Relaxed structures: Fm-3m Al(111) on P212121 BaSiO3(001)

15 cells of Al(111) on 4 of BaSiO3(001), with [1-32] along [110]; the film is strained by +2.5% and −3.3% in the plane and +0.6% along its normal. The learned potential PET-MAD placed the film on the substrate, for up to three pairs of terminations. DFT then relaxed up to 6 Å on each side of the interface, with the rest of the substrate held and the rest of the film rigid, and the same atoms of each slab alone.

The interface (Al90Ba24O72Si24), relaxed in r2SCAN+rVV10:
210
Lattice="4.5694 5.5765 0 -9.1388 11.153 0 0 0 44.8" pbc="T T F"
O -1.097 2.272 6.929
O -5.666 7.848 6.929
O -1.097 7.848 6.929
O -5.666 13.425 6.929
Ba 1.258 3.793 7.22
Ba -3.311 9.37 7.22
Ba 1.258 9.37 7.22
Ba -3.311 14.946 7.22
O -1.102 5.154 7.716
O 3.467 5.154 7.716
O -5.672 10.731 7.716
O -1.102 10.731 7.716
Si -0.798 1.128 7.986
Si -5.368 6.704 7.986
Si -0.798 6.704 7.986
Si -5.368 12.281 7.986
O 0.84 1.173 8.367
O -3.729 6.75 8.367
O 0.84 6.75 8.367
O -3.729 12.326 8.367
O -1.443 7.092 9.495
O 3.126 7.092 9.495
O -6.013 12.668 9.495
O -1.443 12.668 9.495
Si -3.067 7.233 9.814
Si 1.502 7.233 9.814
Si -7.636 12.809 9.814
Si -3.067 12.809 9.814
O 1.205 3.227 10.004
O -3.364 8.803 10.004
O 1.205 8.804 10.004
O -3.364 14.38 10.004
Ba -1.025 4.535 10.67
Ba 3.545 4.535 10.67
Ba -5.594 10.111 10.67
Ba -1.025 10.111 10.67
O -3.41 6.241 11.019
O 1.159 6.241 11.019
O -7.98 11.817 11.019
O -3.41 11.817 11.019
O -1.158 3.43 13.053
O -5.727 9.006 13.053
O -1.158 9.006 13.053
O -5.727 14.583 13.053
Ba 1.054 1.756 13.376
Ba -3.515 7.333 13.376
Ba 1.054 7.333 13.376
Ba -3.515 12.909 13.376
O -1.171 6.024 13.964
O 3.398 6.024 13.964
O -5.74 11.601 13.964
O -1.171 11.601 13.964
Si -1.471 4.471 14.227
Si 3.098 4.471 14.227
Si -6.04 10.048 14.227
Si -1.471 10.048 14.227
O -3.093 4.358 14.596
O 1.476 4.358 14.596
O -7.663 9.934 14.596
O -3.093 9.934 14.596
O -0.809 4.007 15.685
O -5.378 9.584 15.685
O -0.809 9.584 15.685
O -5.378 15.16 15.685
Si 0.814 3.893 16.054
Si -3.756 9.47 16.054
Si 0.814 9.47 16.054
Si -3.756 15.046 16.054
O 1.114 2.341 16.317
O -3.456 7.917 16.317
O 1.114 7.917 16.317
O -3.456 13.494 16.317
Ba -1.231 6.609 16.905
Ba 3.339 6.609 16.905
Ba -5.8 12.185 16.905
Ba -1.231 12.185 16.905
O -3.443 4.935 17.228
O 1.127 4.935 17.228
O -8.012 10.512 17.228
O -3.443 10.512 17.228
O -5.639 7.648 19.307
O -1.049 7.605 19.32
O -5.66 13.196 19.291
O -1.118 1.994 19.359
Ba -3.291 9.337 19.538
Ba 1.242 3.709 19.58
Ba 1.24 9.286 19.574
Ba -3.336 14.908 19.566
O -1.099 4.995 20.17
O -5.654 10.592 20.155
O -1.058 10.622 20.166
O 3.447 4.97 20.25
Si -5.346 12.132 20.441
Si -0.761 6.528 20.468
Si 3.759 6.513 20.52
Si -5.336 6.587 20.461
O -3.722 12.211 20.815
O 0.824 1.01 20.86
O 0.854 6.578 20.874
O -3.721 6.673 20.869
O -1.417 6.97 21.936
O -6.002 12.575 21.909
O -1.453 12.605 21.928
O 3.113 6.961 22.003
Si -3.003 7.32 22.211
O -3.218 8.902 22.237
Si -7.615 12.733 22.247
Si -3.077 12.815 22.215
Si 1.486 7.148 22.301
O -3.356 14.382 22.306
O 1.209 3.138 22.389
O 1.195 8.717 22.413
Ba -1.037 4.3 23.125
Ba -5.545 9.885 23.08
Ba -0.942 10.077 23.207
Ba -5.605 15.454 23.251
O 1.107 6.147 23.513
O -3.436 6.525 23.539
O -7.911 11.718 23.466
O -3.479 11.891 23.472
Al -3.292 7.132 25.271
Al -7.783 11.769 25.286
Al -3.527 12.136 25.29
Al 1.035 6.088 25.368
Al 0.481 3.346 26.268
Al 3.551 6.35 26.345
Al -5.826 7.584 26.299
Al -0.72 7.985 26.308
Al -2.774 9.749 26.271
Al -3.526 14.785 26.28
Al -1.551 5.415 26.428
Al 1.952 8.549 26.352
Al -5.502 10.401 26.419
Al -5.848 13.217 26.373
Al 0.14 10.62 26.505
Al -2.94 11.929 28.399
Al -2.063 7.075 28.544
Al -8.411 11.188 28.511
Al -1.092 2.258 28.607
Al 1.659 2.633 28.612
Al -2.935 4.454 28.648
Al -0.147 4.826 28.623
Al 2.555 5.222 28.607
Al 0.73 7.411 28.577
Al -6.601 8.969 28.571
Al -3.894 9.303 28.606
Al -1.158 9.651 28.642
Al -4.747 14.19 28.639
Al -4.796 6.714 28.654
Al -5.686 11.627 28.686
Al 0.403 1.604 30.901
Al -1.425 3.835 30.901
Al 1.317 4.207 30.901
Al -3.252 6.065 30.901
Al -0.511 6.437 30.901
Al 2.231 6.809 30.901
Al -5.08 8.296 30.901
Al -2.338 8.668 30.901
Al 0.403 9.04 30.901
Al -6.908 10.527 30.901
Al -4.166 10.898 30.901
Al -1.425 11.27 30.901
Al -5.994 13.129 30.901
Al -3.252 13.501 30.901
Al -5.08 15.731 30.901
Al 0.099 3.215 33.212
Al 2.84 3.587 33.212
Al -1.729 5.446 33.212
Al 1.012 5.817 33.212
Al 3.754 6.189 33.212
Al -3.557 7.676 33.212
Al -0.815 8.048 33.212
Al 1.926 8.42 33.212
Al -5.385 9.907 33.212
Al -2.643 10.279 33.212
Al 0.099 10.65 33.212
Al -7.213 12.137 33.212
Al -4.471 12.509 33.212
Al -1.729 12.881 33.212
Al -3.557 15.112 33.212
Al -1.149 2.197 35.514
Al 1.593 2.569 35.514
Al -2.976 4.428 35.514
Al -0.235 4.8 35.514
Al 2.507 5.171 35.514
Al -4.804 6.658 35.514
Al -2.062 7.03 35.514
Al 0.679 7.402 35.514
Al -6.632 8.889 35.514
Al -3.89 9.261 35.514
Al -1.149 9.633 35.514
Al -8.46 11.12 35.514
Al -5.718 11.491 35.514
Al -2.976 11.863 35.514
Al -4.804 14.094 35.514
Al 0.355 1.559 37.839
Al -1.472 3.789 37.839
Al 1.269 4.161 37.839
Al -3.3 6.02 37.839
Al -0.559 6.392 37.839
Al 2.183 6.763 37.839
Al -5.128 8.251 37.839
Al -2.386 8.622 37.839
Al 0.355 8.994 37.839
Al -6.956 10.481 37.839
Al -4.214 10.853 37.839
Al -1.472 11.225 37.839
Al -6.042 13.084 37.839
Al -3.3 13.455 37.839
Al -5.128 15.686 37.839

The strained slab of Fm-3m Al(111) alone (Al90), relaxed in r2SCAN+rVV10:
90
Lattice="4.5694 5.5765 0 -9.1388 11.153 0 0 0 25.6" pbc="T T F"
Al 0.107 3.277 7.059
Al 2.848 3.649 7.059
Al -1.721 5.508 7.059
Al 1.021 5.879 7.059
Al 3.762 6.251 7.059
Al -3.549 7.738 7.059
Al -0.807 8.11 7.059
Al 1.935 8.482 7.059
Al -5.377 9.969 7.059
Al -2.635 10.341 7.059
Al 0.107 10.712 7.059
Al -7.204 12.199 7.059
Al -4.463 12.571 7.059
Al -1.721 12.943 7.059
Al -3.549 15.174 7.059
Al -1.129 2.247 9.349
Al 1.613 2.619 9.349
Al -2.956 4.478 9.349
Al -0.215 4.849 9.349
Al 2.527 5.221 9.349
Al -4.784 6.708 9.349
Al -2.042 7.08 9.349
Al 0.699 7.452 9.349
Al -6.612 8.939 9.349
Al -3.87 9.31 9.349
Al -1.129 9.682 9.349
Al -8.44 11.169 9.349
Al -5.698 11.541 9.349
Al -2.956 11.913 9.349
Al -4.784 14.144 9.349
Al 0.375 1.609 11.645
Al -1.453 3.84 11.645
Al 1.289 4.212 11.645
Al -3.281 6.071 11.645
Al -0.539 6.442 11.645
Al 2.203 6.814 11.645
Al -5.108 8.301 11.645
Al -2.367 8.673 11.645
Al 0.375 9.045 11.645
Al -6.936 10.532 11.645
Al -4.194 10.903 11.645
Al -1.453 11.275 11.645
Al -6.022 13.134 11.645
Al -3.281 13.506 11.645
Al -5.108 15.736 11.645
Al 0.07 3.22 13.956
Al 2.812 3.592 13.956
Al -1.758 5.451 13.956
Al 0.984 5.823 13.956
Al 3.726 6.194 13.956
Al -3.585 7.681 13.956
Al -0.844 8.053 13.956
Al 1.898 8.425 13.956
Al -5.413 9.912 13.956
Al -2.671 10.284 13.956
Al 0.07 10.656 13.956
Al -7.241 12.143 13.956
Al -4.499 12.514 13.956
Al -1.758 12.886 13.956
Al -3.585 15.117 13.956
Al -1.177 2.202 16.259
Al 1.565 2.574 16.259
Al -3.005 4.433 16.259
Al -0.263 4.805 16.259
Al 2.479 5.177 16.259
Al -4.832 6.664 16.259
Al -2.091 7.035 16.259
Al 0.651 7.407 16.259
Al -6.66 8.894 16.259
Al -3.919 9.266 16.259
Al -1.177 9.638 16.259
Al -8.488 11.125 16.259
Al -5.746 11.497 16.259
Al -3.005 11.868 16.259
Al -4.832 14.099 16.259
Al 0.327 1.564 18.584
Al -1.501 3.795 18.584
Al 1.241 4.166 18.584
Al -3.329 6.025 18.584
Al -0.587 6.397 18.584
Al 2.155 6.769 18.584
Al -5.156 8.256 18.584
Al -2.415 8.628 18.584
Al 0.327 8.999 18.584
Al -6.984 10.486 18.584
Al -4.242 10.858 18.584
Al -1.501 11.23 18.584
Al -6.07 13.089 18.584
Al -3.329 13.46 18.584
Al -5.156 15.691 18.584
